Relaxed point defects in ScHf2N3 (P63/mmc)

Each is one defect in a periodic cell, named by the atoms that it adds and removes. Nearby atoms may have rearranged, and its site needn't be the most stable one. Unless it was free, the lattice is the bulk crystal's, which may come from another functional.

One N vacancy (Hf36N53Sc18), relaxed in r2SCAN:
107
Lattice="-9.5372 0 0 4.7686 -8.2594 0 0 0 15.9958" pbc="T T T"
Sc -1.602 -8.252 0.005
Sc 1.602 -8.252 0.005
Sc 0 -5.516 0.005
Sc -4.769 -2.768 0.005
Sc -7.94 -2.749 0.005
Sc -1.598 -2.749 0.005
N -1.586 -6.425 1.342
N 1.586 -6.425 1.342
N -6.359 -3.667 1.342
N -3.178 -3.667 1.342
N -7.945 -0.92 1.342
N -1.592 -0.92 1.342
N 0 -3.671 1.36
N -4.769 -0.918 1.358
Hf -3.175 -7.344 2.596
Hf 0 -7.335 2.574
Hf 3.175 -7.344 2.596
Hf -4.769 -4.584 2.596
Hf -1.61 -4.601 2.559
Hf 1.61 -4.601 2.559
Hf -6.364 -1.839 2.574
Hf -3.173 -1.839 2.574
Hf 0 -1.811 2.559
N -1.594 -8.257 4.003
N 1.594 -8.257 4.003
N -3.175 -5.504 4.029
N 0 -5.514 3.998
N 3.175 -5.504 4.029
N -4.769 -2.759 4.003
N -7.941 -2.749 3.998
N -1.596 -2.749 3.998
N 0 -0.005 4.029
Hf -3.183 -7.339 5.431
Hf 0 -7.334 5.429
Hf 3.183 -7.339 5.431
Hf -4.769 -4.593 5.431
Hf -1.593 -4.59 5.418
Hf 1.593 -4.59 5.418
Hf -6.365 -1.839 5.429
Hf -3.172 -1.839 5.429
Hf 0 -1.832 5.418
N -4.769 -6.424 6.65
N 0 -3.671 6.645
N -4.769 -0.918 6.645
N -1.586 -6.425 6.655
N 1.586 -6.425 6.655
N -6.359 -3.667 6.655
N -3.178 -3.667 6.655
N -7.944 -0.92 6.655
N -1.593 -0.92 6.655
Sc -3.175 -5.504 8.001
Sc 0 -5.504 8.001
Sc 3.175 -5.504 8.001
Sc -4.769 -2.754 8.001
Sc -1.587 -2.754 8.001
Sc 1.587 -2.754 8.001
Sc -6.359 0 8.001
Sc -3.179 0 8.001
Sc 0 -0.005 8.001
N -3.182 -7.34 9.35
N 0 -7.342 9.34
N 3.182 -7.34 9.35
N -4.769 -4.592 9.35
N -1.592 -4.59 9.338
N 1.592 -4.59 9.338
N -6.358 -1.835 9.34
N -3.179 -1.835 9.34
N 0 -1.833 9.338
Hf -4.769 -6.424 10.579
Hf -1.585 -6.422 10.569
Hf 1.585 -6.422 10.569
Hf -6.362 -3.668 10.569
Hf -3.176 -3.668 10.569
Hf 0 -3.671 10.567
Hf -7.947 -0.922 10.569
Hf -4.769 -0.918 10.571
Hf -1.59 -0.922 10.569
N -3.176 -5.505 11.995
N 0 -5.501 11.989
N 3.176 -5.505 11.995
N -4.769 -2.75 11.99
N -1.585 -2.756 11.989
N 1.585 -2.756 11.989
N -6.356 -0.001 11.99
N -3.182 -0.001 11.99
N 0 -0.003 11.995
Hf -4.769 -6.424 13.439
Hf -1.598 -6.431 13.416
Hf 1.598 -6.431 13.416
Hf -6.348 -3.674 13.416
Hf -3.189 -3.674 13.416
Hf 0 -3.671 13.42
Hf -7.946 -0.907 13.416
Hf -4.769 -0.918 13.429
Hf -1.592 -0.907 13.416
N 0 -7.342 14.646
N -6.358 -1.835 14.646
N -3.179 -1.835 14.646
N -3.177 -7.343 14.662
N 3.177 -7.343 14.662
N -4.769 -4.586 14.662
N -1.586 -4.586 14.652
N 1.586 -4.586 14.652
N 0 -1.84 14.652
Sc -3.128 -5.477 15.952
Sc 3.128 -5.477 15.952
Sc 0 -0.059 15.952
